Relaxed structures from a DFT study of interstitial H near the interface of Si3N4 on Si(001)

They can include metastable forms and reference structures, such as a clean host or a free molecule. Learned potentials proposed many of the starting structures, and made any amorphous part.

A periodic cell (H19N72Si163, net moment 1 μB), relaxed in HSE06:
254
Lattice="11.5491 0 0 0 11.5491 0 0.5542 0.4135 28.1478" pbc="T T T"
N 6.867 3.532 0.046
Si 6.556 8.949 0.015
N 11.396 4.953 0.067
N 6.55 10.637 0.105
N 4.037 3.895 0.449
H 0.269 5.792 0.444
N 4.157 0.234 0.548
Si 9.721 0.443 0.783
Si 2.505 3.235 0.983
Si 9.926 4.535 0.966
Si 9.714 8.466 0.951
Si 5.629 3.797 1.213
Si 2.545 11.528 1.206
H 1.807 4.53 1.42
Si 2.859 7.873 1.368
Si 5.643 11.422 1.393
Si 5.23 7.866 1.564
Si 9.952 2.363 2.209
Si 9.778 6.392 2.352
Si 5.88 5.825 2.505
Si 9.639 10.207 2.471
Si 5.99 1.923 2.575
Si 2.176 6.074 2.65
Si 2.184 9.725 2.613
Si 2.262 1.789 2.703
Si 5.734 9.71 2.935
Si 8.033 2.174 3.727
Si 0.195 2.189 3.774
Si 7.879 6.073 3.763
Si 0.131 6.158 3.786
Si 0.099 9.928 3.777
Si 4.143 1.959 4.045
Si 4.051 5.867 3.996
Si 7.84 9.878 3.956
Si 3.869 9.785 4.242
Si 7.93 4.102 5.112
Si 0.185 4.15 5.108
Si 0.164 0.273 5.198
Si 7.9 0.295 5.235
Si 7.857 7.915 5.244
Si 0.136 8.011 5.207
Si 4.051 3.953 5.311
Si 3.994 7.778 5.393
Si 4.015 0.171 5.511
Si 9.829 4.094 6.517
Si 9.812 0.218 6.614
Si 2.063 4.063 6.566
Si 6.026 4.058 6.567
Si 2.024 7.887 6.632
Si 5.967 7.898 6.649
Si 9.786 7.918 6.596
Si 2.014 0.235 6.693
Si 6.024 0.223 6.7
Si 9.812 2.189 7.924
Si 9.81 5.982 7.944
Si 2.038 2.185 7.991
Si 5.986 2.182 7.993
Si 2.055 5.962 7.965
Si 5.974 5.961 7.967
Si 2.068 9.805 7.99
Si 5.992 9.808 8.01
Si 9.793 9.82 7.985
Si 4.009 2.182 9.298
Si 7.914 2.183 9.331
Si 4.011 5.982 9.288
Si 7.888 5.973 9.323
Si 11.71 5.958 9.341
Si 4.022 9.803 9.316
Si 11.686 2.179 9.355
Si 7.888 9.788 9.382
Si 11.716 9.775 9.365
Si 4.016 0.213 10.601
Si 7.893 0.226 10.631
Si 11.714 0.204 10.635
Si 3.999 4.095 10.684
Si 7.882 4.095 10.728
Si 11.715 4.087 10.748
Si 4.014 7.869 10.703
Si 7.871 7.844 10.75
Si 11.725 7.841 10.752
Si 5.944 0.248 11.934
Si 2.103 0.225 11.961
Si 5.912 4.104 12.048
Si 9.802 11.696 11.982
Si 2.111 4.098 12.099
Si 9.799 4.093 12.1
Si 2.118 7.847 12.124
Si 5.915 7.846 12.106
Si 9.796 7.801 12.114
Si 5.877 2.147 13.321
Si 9.808 2.081 13.276
Si 2.071 9.872 13.329
Si 5.974 9.888 13.279
Si 2.144 2.12 13.355
Si 9.794 9.775 13.358
Si 2.139 5.945 13.603
Si 5.878 5.928 13.565
Si 9.801 5.935 13.6
Si 7.852 2.032 14.529
Si 11.728 2.035 14.597
Si 4.043 10.029 14.57
Si 7.86 9.748 14.678
Si 11.706 9.787 14.713
Si 4.021 2.202 14.793
Si 7.809 5.855 14.923
Si 11.761 5.933 14.989
Si 4.022 5.928 15.117
Si 7.849 11.73 15.92
Si 4.116 8.224 15.968
Si 11.642 11.732 16.017
Si 4.011 0.284 16.123
Si 7.863 3.747 16.079
Si 11.716 3.797 16.099
Si 7.768 7.877 16.146
Si 11.837 7.987 16.243
Si 3.992 3.807 16.573
H 9.613 9.809 17.125
Si 9.684 0.68 17.279
Si 9.794 3.151 17.278
Si 9.741 8.318 17.299
Si 2.354 8.68 17.392
Si 6.027 11.703 17.38
Si 1.99 11.785 17.395
Si 5.899 8.533 17.461
Si 6.168 3.213 17.641
Si 1.806 3.303 17.728
N 6.079 10.135 18.167
N 2.108 10.243 18.25
N 6.277 1.55 18.446
N 1.628 1.637 18.472
N 2.766 7.427 18.538
N 5.641 7.377 18.731
H 6.375 6.68 18.809
N 9.803 3.989 18.866
N 6.647 4.327 18.94
N 1.335 4.516 18.935
H 11.582 7.184 18.877
H 6.813 10.097 18.881
N 4.016 5.089 19.426
Si 4.171 6.822 19.401
N 11.137 9.874 19.426
Si 9.935 11.139 19.389
Si 1.353 7.325 19.527
Si 9.829 8.701 19.608
Si 8.224 4.057 19.663
Si 11.33 4.236 19.748
Si 1.247 10.139 19.78
Si 0.786 1.356 20.035
N 8.762 10.06 20.115
N 10.678 0.853 20.212
Si 6.414 1.685 20.203
Si 5.367 4.291 20.182
Si 2.469 4.885 20.254
H 10.059 1.631 20.405
N 1.633 8.721 20.54
N 7.822 2.614 20.604
N 0.502 2.913 20.642
N 5.102 2.694 20.689
N 1.739 6.322 20.805
N 1.598 11.525 20.79
H 4.006 10.236 20.86
N 9.302 7.746 20.976
H 6.134 8.657 21.023
N 8.392 5.038 21.077
N 4.151 7.153 21.176
N 10.948 5.05 21.258
N 5.991 0.552 21.485
Si 2.574 7.706 21.519
H 6.518 5.773 21.599
Si 8.355 9.198 21.586
N 5.777 5.088 21.658
Si 9.597 6.135 21.676
N 6.63 9.215 21.714
N 3.087 4.359 21.8
N 3.995 10.383 21.868
Si 11.246 3.472 22.028
Si 8.302 3.578 21.982
Si 4.886 1.778 22.139
Si 4.278 5.684 22.203
Si 2.656 11.455 22.211
Si 5.705 10.563 22.273
N 3.173 1.556 22.35
N 9.783 2.758 22.362
H 11.598 8.711 22.472
Si 2.502 3.088 22.82
H 10.996 11.547 22.766
N 11.305 7.928 23.042
N 2.409 8.041 23.108
N 0.818 3.028 23.197
N 8.963 9.51 23.219
N 9.276 6.397 23.407
N 7.999 3.785 23.693
N 8.221 0.917 23.835
N 5.453 2.016 23.789
Si 9.814 8.058 23.817
N 2.083 10.8 23.769
N 10.873 11.495 23.774
Si 9.105 2.387 23.882
N 4.216 5.918 23.911
Si 1.103 7.394 23.93
N 6.052 10.8 23.986
N 1.361 5.756 24.103
H 4.422 7.902 24.245
Si 9.218 11.051 24.159
Si 2.659 9.222 24.296
Si 6.59 0.858 24.422
N 3.081 3.495 24.361
H 0.607 5.241 24.549
Si 8.389 5.3 24.47
Si 2.83 5.166 24.745
N 4.294 8.81 24.679
Si 0.777 11.491 24.725
Si 11.977 2.707 24.814
N 7.038 6.265 24.886
Si 4.471 2.759 25.041
Si 5.489 5.607 25.013
N 10.272 2.483 25.054
N 1.399 8.413 25.31
Si 5.563 9.743 25.271
N 1.29 1.428 25.46
N 10.091 8.373 25.539
N 5.225 4.105 25.779
N 8.803 10.812 25.835
N 11.941 4.039 25.884
N 9.112 4.862 26.003
N 11.871 10.688 26.114
N 6.589 0.985 26.165
N 3.939 1.643 26.24
Si 10.3 3.693 26.235
Si 11.654 9.012 26.242
N 6.984 8.813 26.269
Si 8.818 9.203 26.338
Si 6.766 7.047 26.437
N 2.809 5.295 26.489
N 4.786 10.529 26.537
N 5.191 6.484 26.562
Si 2.319 1.607 26.84
Si 5.061 0.593 26.978
H 4.033 10.012 26.967
Si 8.011 11.921 27.013
Si 1.421 4.495 27.143
Si 4.436 5.031 27.061
H 10.245 3.237 27.625
Si 8.587 5.074 27.673
N 7.789 6.572 27.687
N 2.079 3.044 27.805
Si 11.997 11.046 27.795
N 9.047 1.304 27.883
N 2.055 11.81 27.947
N 8.837 8.993 28.049
N 11.593 9.239 28.006
H 7.753 2.977 28.138
H 8.382 7.309 28.055
H 2.964 8.327 28.096

A periodic cell (H19N72Si163, charge -1), relaxed in HSE06:
254
Lattice="11.5491 0 0 0 11.5491 0 0.5542 0.4135 28.1478" pbc="T T T"
H 7.169 2.569 0.013
N 6.837 3.535 0.036
H 2.436 7.943 0.013
Si 6.562 8.954 0.027
N 11.287 4.952 0.055
N 6.566 10.643 0.113
N 4.185 0.254 0.549
H 1.154 2.04 0.519
N 4.089 4.111 0.541
H 0.213 5.709 0.533
Si 9.755 0.446 0.776
Si 9.865 4.526 0.978
Si 9.72 8.451 0.951
Si 2.554 0.089 1.176
Si 5.659 3.867 1.251
Si 2.459 4.088 1.288
Si 2.868 7.912 1.437
Si 5.664 11.45 1.396
Si 5.248 7.892 1.597
Si 9.939 2.365 2.229
Si 9.794 6.388 2.369
Si 9.662 10.21 2.463
Si 5.988 1.961 2.584
Si 2.26 2.092 2.553
Si 5.93 5.874 2.568
Si 2.262 5.988 2.642
Si 2.214 9.829 2.636
Si 5.759 9.746 2.949
Si 8.03 2.189 3.742
Si 0.223 2.221 3.758
Si 7.922 6.112 3.809
Si 0.185 6.154 3.771
Si 0.12 9.956 3.782
Si 4.096 2.021 3.999
Si 7.869 9.904 3.964
Si 4.097 5.947 4.062
Si 3.897 9.844 4.263
Si 7.947 4.122 5.129
Si 0.193 4.164 5.114
Si 0.183 0.309 5.188
Si 7.914 0.32 5.247
Si 0.174 8.02 5.188
Si 4.067 3.991 5.315
Si 7.888 7.955 5.272
Si 4.028 7.851 5.437
Si 4.017 0.244 5.496
Si 9.845 4.114 6.53
Si 9.835 0.249 6.613
Si 2.076 4.087 6.568
Si 6.039 4.079 6.577
Si 2.042 7.919 6.646
Si 9.829 7.941 6.598
Si 2.024 0.264 6.693
Si 6.026 0.263 6.695
Si 5.999 7.94 6.678
Si 9.829 2.21 7.936
Si 9.828 6.005 7.95
Si 2.051 2.21 7.995
Si 6.003 2.207 8.005
Si 2.069 5.985 7.968
Si 5.988 5.986 7.974
Si 2.079 9.836 7.998
Si 9.822 9.846 7.983
Si 6.005 9.852 8.022
Si 4.022 2.199 9.303
Si 7.931 2.202 9.341
Si 4.024 6.001 9.294
Si 7.904 5.994 9.329
Si 11.727 5.978 9.348
Si 4.034 9.825 9.325
Si 11.703 2.199 9.365
Si 7.909 9.815 9.38
Si 11.732 9.801 9.377
Si 4.028 0.232 10.61
Si 7.911 0.244 10.639
Si 11.728 0.226 10.648
Si 4.011 4.112 10.689
Si 7.897 4.114 10.734
Si 4.026 7.887 10.708
Si 11.729 4.106 10.755
Si 7.883 7.867 10.75
Si 11.739 7.86 10.758
Si 5.958 0.26 11.938
Si 2.117 0.24 11.972
Si 9.816 11.712 11.992
Si 2.125 4.11 12.106
Si 5.925 4.116 12.053
Si 9.812 4.106 12.106
Si 9.806 7.814 12.117
Si 2.131 7.859 12.131
Si 5.928 7.859 12.11
Si 9.818 2.094 13.285
Si 5.888 2.157 13.326
Si 2.082 9.882 13.336
Si 5.985 9.899 13.284
Si 2.155 2.132 13.365
Si 9.804 9.785 13.363
Si 5.889 5.937 13.569
Si 9.81 5.947 13.605
Si 2.151 5.955 13.611
Si 7.861 2.039 14.537
Si 11.737 2.04 14.604
Si 4.054 10.033 14.577
Si 7.869 9.753 14.683
Si 11.716 9.791 14.716
Si 4.033 2.207 14.802
Si 7.818 5.858 14.929
Si 11.77 5.936 14.994
Si 4.034 5.931 15.124
Si 7.858 11.733 15.925
Si 4.126 8.225 15.972
Si 11.649 11.734 16.021
Si 4.019 0.286 16.131
Si 7.868 3.75 16.089
Si 11.721 3.8 16.107
Si 7.776 7.879 16.15
Si 11.846 7.988 16.244
Si 4 3.805 16.586
H 9.623 9.807 17.126
Si 9.692 0.677 17.287
Si 9.798 3.15 17.286
Si 9.75 8.316 17.302
Si 2.363 8.671 17.394
Si 6.036 11.701 17.387
Si 1.996 11.779 17.399
Si 5.906 8.529 17.468
Si 6.176 3.207 17.654
Si 1.809 3.295 17.733
N 6.087 10.132 18.172
N 2.113 10.233 18.247
N 6.288 1.544 18.453
N 1.63 1.629 18.473
N 2.774 7.414 18.534
N 5.644 7.369 18.733
H 6.388 6.687 18.832
N 9.804 3.98 18.872
N 1.337 4.504 18.936
H 11.592 7.176 18.869
H 6.815 10.095 18.892
N 6.653 4.316 18.953
N 4.021 5.072 19.419
Si 4.176 6.806 19.406
N 11.141 9.861 19.424
Si 9.94 11.126 19.397
Si 1.36 7.312 19.525
Si 9.833 8.689 19.612
Si 8.228 4.041 19.681
Si 11.332 4.223 19.756
Si 1.252 10.125 19.78
Si 0.789 1.345 20.041
N 8.767 10.046 20.118
N 10.682 0.838 20.22
Si 6.423 1.673 20.216
Si 5.368 4.277 20.194
Si 2.475 4.87 20.254
H 10.064 1.611 20.441
N 1.643 8.707 20.537
N 7.831 2.597 20.616
N 0.502 2.901 20.645
N 5.108 2.678 20.695
N 1.742 6.306 20.798
H 4.031 10.233 20.845
N 1.603 11.511 20.78
N 9.3 7.727 20.969
H 6.121 8.634 21.033
N 8.395 5.019 21.092
N 4.153 7.132 21.175
N 10.951 5.042 21.257
N 5.999 0.536 21.489
Si 2.578 7.686 21.52
H 6.519 5.754 21.617
Si 8.353 9.175 21.588
N 5.774 5.074 21.665
Si 9.6 6.121 21.683
N 6.628 9.2 21.708
N 3.092 4.338 21.791
N 4.006 10.363 21.855
Si 11.256 3.468 22.041
Si 8.315 3.558 22.003
Si 4.889 1.76 22.149
Si 4.273 5.661 22.22
Si 2.662 11.428 22.202
N 3.177 1.53 22.34
Si 5.711 10.547 22.279
N 9.796 2.743 22.373
H 11.615 8.713 22.516
H 10.944 11.531 22.724
Si 2.506 3.065 22.818
N 11.311 7.907 23.047
N 2.414 7.99 23.111
N 0.83 3.04 23.199
N 8.95 9.483 23.217
N 9.28 6.385 23.406
N 8.016 3.773 23.709
N 2.063 10.737 23.723
N 10.843 11.454 23.733
N 8.231 0.917 23.845
N 5.456 2.001 23.794
Si 9.816 8.039 23.819
Si 9.135 2.383 23.911
N 4.209 5.881 23.921
Si 1.106 7.351 23.942
N 6.061 10.791 23.989
N 1.356 5.725 24.151
Si 9.201 11.031 24.154
N 3.103 3.463 24.344
H 4.422 7.873 24.295
Si 2.656 9.186 24.286
Si 6.598 0.854 24.429
Si 8.403 5.291 24.485
H 0.65 5.233 24.72
N 4.296 8.807 24.675
Si 0.749 11.44 24.662
Si 12.019 2.725 24.837
Si 2.819 5.111 24.781
N 7.042 6.25 24.88
Si 5.492 5.582 25.014
N 10.306 2.506 25.074
Si 4.479 2.75 25.056
N 1.328 1.358 25.303
N 1.399 8.391 25.307
Si 5.562 9.74 25.28
N 10.082 8.358 25.537
N 5.263 4.079 25.799
N 8.796 10.798 25.831
N 12.023 4.047 25.926
N 9.143 4.877 26.009
N 11.858 10.669 26.086
N 6.595 0.988 26.169
Si 10.38 3.74 26.249
Si 11.649 8.99 26.233
N 3.919 1.644 26.253
N 6.978 8.81 26.273
Si 8.813 9.19 26.341
Si 6.751 7.042 26.425
N 2.844 5.143 26.517
N 5.174 6.487 26.522
N 4.79 10.54 26.539
Si 2.263 1.458 26.735
Si 5.063 0.606 26.984
H 4.019 10.044 26.962
Si 8.024 11.92 27.015
Si 4.464 5.021 27.083
Si 1.516 4.398 27.394
H 10.241 3.279 27.636
N 1.595 2.688 27.693
Si 8.57 5.065 27.665
N 7.76 6.562 27.683
Si 12.019 11.003 27.78
N 9.078 1.289 27.875
N 2.118 11.674 27.897
N 11.591 9.216 27.992
H 8.356 7.294 28.056
N 8.838 8.983 28.052
